Relaxed structures: Pnma GeSe(100) on Fm-3m MgS(100)

4 cells of GeSe(100) on 5 of MgS(100), with [010] along [011]; the film is strained by +0.2% and −3.2% in the plane and +0.7% along its normal. The learned potential PET-MAD placed the film on the substrate, for up to three pairs of terminations. DFT then relaxed up to 6 Å on each side of the interface, with the rest of the substrate held and the rest of the film rigid, and the same atoms of each slab alone.

The interface (40 Ge, 35 Mg, 35 S and 40 Se atoms), relaxed in r2SCAN+rVV10:
150
Lattice="3.6629 0 0 0 18.3148 0 0 0 57.6" pbc="T T F"
S 1.83 1.828 6.979
S 1.83 5.491 6.979
S 1.83 9.153 6.979
S 1.83 12.817 6.979
S 1.83 16.479 6.979
Mg 3.66 -0.001 7.163
Mg 3.66 3.662 7.163
Mg 3.66 7.325 7.163
Mg 3.66 10.988 7.163
Mg 3.66 14.651 7.163
Mg 1.831 1.831 9.591
Mg 1.831 5.494 9.591
Mg 1.831 9.156 9.591
Mg 1.831 12.819 9.591
Mg 1.831 16.482 9.591
S 3.662 3.66 9.67
S 3.662 7.323 9.67
S 3.662 10.986 9.67
S 3.662 14.649 9.67
S 3.662 18.312 9.67
Mg 0 0 12.234
S 1.831 1.832 12.234
Mg 0 3.663 12.234
S 1.831 5.494 12.234
Mg 0 7.326 12.234
S 1.831 9.157 12.234
Mg 0 10.989 12.234
S 1.831 12.82 12.234
Mg 0 14.652 12.234
S 1.831 16.483 12.234
S 0 0 14.824
Mg 1.831 1.832 14.824
S 0 3.663 14.824
Mg 1.831 5.494 14.824
S 0 7.326 14.824
Mg 1.831 9.157 14.824
S 0 10.989 14.824
Mg 1.831 12.82 14.824
S 0 14.652 14.824
Mg 1.831 16.483 14.824
Mg 0 0 17.415
S 1.831 1.832 17.415
Mg 0 3.663 17.415
S 1.831 5.494 17.415
Mg 0 7.326 17.415
S 1.831 9.157 17.415
Mg 0 10.989 17.415
S 1.831 12.82 17.415
Mg 0 14.652 17.415
S 1.831 16.483 17.415
S 0 0.011 19.998
S 0.001 3.663 20.047
S 0.001 7.324 20.007
Mg 1.832 9.157 20.032
S 0.001 10.989 19.978
Mg 1.832 12.827 20.024
S 0 14.645 19.955
Mg 1.832 16.494 20.02
Mg 1.832 1.829 20.058
Mg 1.832 5.483 20.054
Mg 0.001 14.655 22.448
Mg 0.001 7.368 22.543
Mg 0.001 11.032 22.483
Mg 0.001 3.647 22.644
S 1.832 9.19 22.638
S 1.832 12.833 22.633
S 1.832 16.45 22.577
Mg 0.001 18.25 22.555
S 1.832 1.799 22.682
S 1.832 5.522 22.676
Ge 1.834 1.29 25.743
Se 0.002 3.968 25.749
Ge 1.833 5.74 25.72
Ge 1.834 10.195 25.743
Ge 1.834 14.759 25.74
Se 0.003 17.816 25.702
Se 0.003 8.451 25.917
Se 0.003 13.034 26.003
Se 1.832 15.487 28.169
Se 1.833 1.675 28.296
Se 1.834 6.146 28.286
Se 1.834 10.741 28.261
Ge 0.001 17.229 28.252
Ge 0.002 3.407 28.37
Ge 0.003 7.876 28.47
Ge 0.003 12.471 28.51
Ge 1.837 4.482 31.248
Ge 1.837 9.061 31.248
Ge 1.837 13.64 31.248
Ge 1.837 18.218 31.248
Se 0.003 1.616 31.52
Se 0.003 6.194 31.52
Se 0.003 10.773 31.52
Se 0.003 15.352 31.52
Se 1.835 3.905 33.768
Se 1.835 8.484 33.768
Se 1.835 13.062 33.768
Se 1.835 17.641 33.768
Ge 0.002 2.19 34.039
Ge 0.002 6.769 34.039
Ge 0.002 11.347 34.039
Ge 0.002 15.926 34.039
Ge 1.83 1.109 36.74
Ge 1.83 5.688 36.74
Ge 1.83 10.266 36.74
Ge 1.83 14.845 36.74
Se 0.001 3.976 37.017
Se 0.001 8.555 37.017
Se 0.001 13.133 37.017
Se 0.001 17.712 37.017
Se 1.833 1.687 39.255
Se 1.833 6.266 39.255
Se 1.833 10.845 39.255
Se 1.833 15.424 39.255
Ge 0.003 3.402 39.531
Ge 0.003 7.981 39.531
Ge 0.003 12.559 39.531
Ge 0.003 17.138 39.531
Ge 1.837 4.482 42.233
Ge 1.837 9.061 42.233
Ge 1.837 13.64 42.233
Ge 1.837 18.218 42.233
Se 0.003 1.616 42.506
Se 0.003 6.194 42.506
Se 0.003 10.773 42.506
Se 0.003 15.352 42.506
Se 1.835 3.905 44.753
Se 1.835 8.484 44.753
Se 1.835 13.062 44.753
Se 1.835 17.641 44.753
Ge 0.002 2.19 45.024
Ge 0.002 6.769 45.024
Ge 0.002 11.347 45.024
Ge 0.002 15.926 45.024
Ge 1.814 1.119 47.864
Ge 1.814 5.698 47.864
Ge 1.814 10.277 47.864
Ge 1.814 14.855 47.864
Se 3.648 3.964 48.085
Se 3.648 8.543 48.085
Se 3.648 13.121 48.085
Se 3.648 17.7 48.085
Se 1.817 1.691 50.355
Se 1.817 6.269 50.355
Se 1.817 10.848 50.355
Se 1.817 15.427 50.355
Ge 3.648 3.422 50.574
Ge 3.648 8 50.574
Ge 3.648 12.579 50.574
Ge 3.648 17.158 50.574

The strained slab of Pnma GeSe(100) alone (40 Ge and 40 Se atoms), relaxed in r2SCAN+rVV10:
80
Lattice="3.6629 0 0 0 18.3148 0 0 0 38.4" pbc="T T F"
Ge 1.813 1.191 6.793
Ge 1.815 5.77 6.793
Ge 1.813 10.348 6.794
Ge 1.815 14.928 6.794
Se 3.647 4.041 7.001
Se 3.644 8.62 7.001
Se 3.647 13.198 7.001
Se 3.645 17.777 7.002
Se 1.818 1.742 9.276
Se 1.815 6.322 9.276
Se 1.817 10.9 9.276
Se 1.815 15.479 9.276
Ge 3.649 3.475 9.5
Ge 3.646 8.053 9.499
Ge 3.648 12.632 9.5
Ge 3.647 17.211 9.5
Ge 1.844 4.539 12.311
Ge 1.844 9.118 12.311
Ge 1.844 13.697 12.311
Ge 1.844 18.275 12.311
Se 0.01 1.673 12.583
Se 0.01 6.251 12.583
Se 0.01 10.83 12.583
Se 0.01 15.409 12.583
Se 1.841 3.962 14.831
Se 1.841 8.541 14.831
Se 1.841 13.119 14.831
Se 1.841 17.698 14.831
Ge 0.009 2.247 15.102
Ge 0.009 6.826 15.102
Ge 0.009 11.404 15.102
Ge 0.009 15.983 15.102
Ge 1.837 1.166 17.803
Ge 1.837 5.744 17.803
Ge 1.837 10.323 17.803
Ge 1.837 14.902 17.803
Se 0.007 4.033 18.08
Se 0.007 8.611 18.08
Se 0.007 13.19 18.08
Se 0.007 17.769 18.08
Se 1.84 1.744 20.318
Se 1.84 6.323 20.318
Se 1.84 10.902 20.318
Se 1.84 15.48 20.318
Ge 0.01 3.459 20.594
Ge 0.01 8.038 20.594
Ge 0.01 12.616 20.594
Ge 0.01 17.195 20.594
Ge 1.844 4.539 23.296
Ge 1.844 9.118 23.296
Ge 1.844 13.697 23.296
Ge 1.844 18.275 23.296
Se 0.01 1.673 23.569
Se 0.01 6.251 23.569
Se 0.01 10.83 23.569
Se 0.01 15.409 23.569
Se 1.841 3.962 25.816
Se 1.841 8.541 25.816
Se 1.841 13.119 25.816
Se 1.841 17.698 25.816
Ge 0.009 2.247 26.087
Ge 0.009 6.826 26.087
Ge 0.009 11.404 26.087
Ge 0.009 15.983 26.087
Ge 1.821 1.176 28.927
Ge 1.821 5.755 28.927
Ge 1.821 10.334 28.927
Ge 1.821 14.912 28.927
Se 3.655 4.021 29.148
Se 3.655 8.6 29.148
Se 3.655 13.178 29.148
Se 3.655 17.757 29.148
Se 1.823 1.748 31.418
Se 1.823 6.326 31.418
Se 1.823 10.905 31.418
Se 1.823 15.484 31.418
Ge 3.654 3.478 31.637
Ge 3.654 8.057 31.637
Ge 3.654 12.636 31.637
Ge 3.654 17.215 31.637
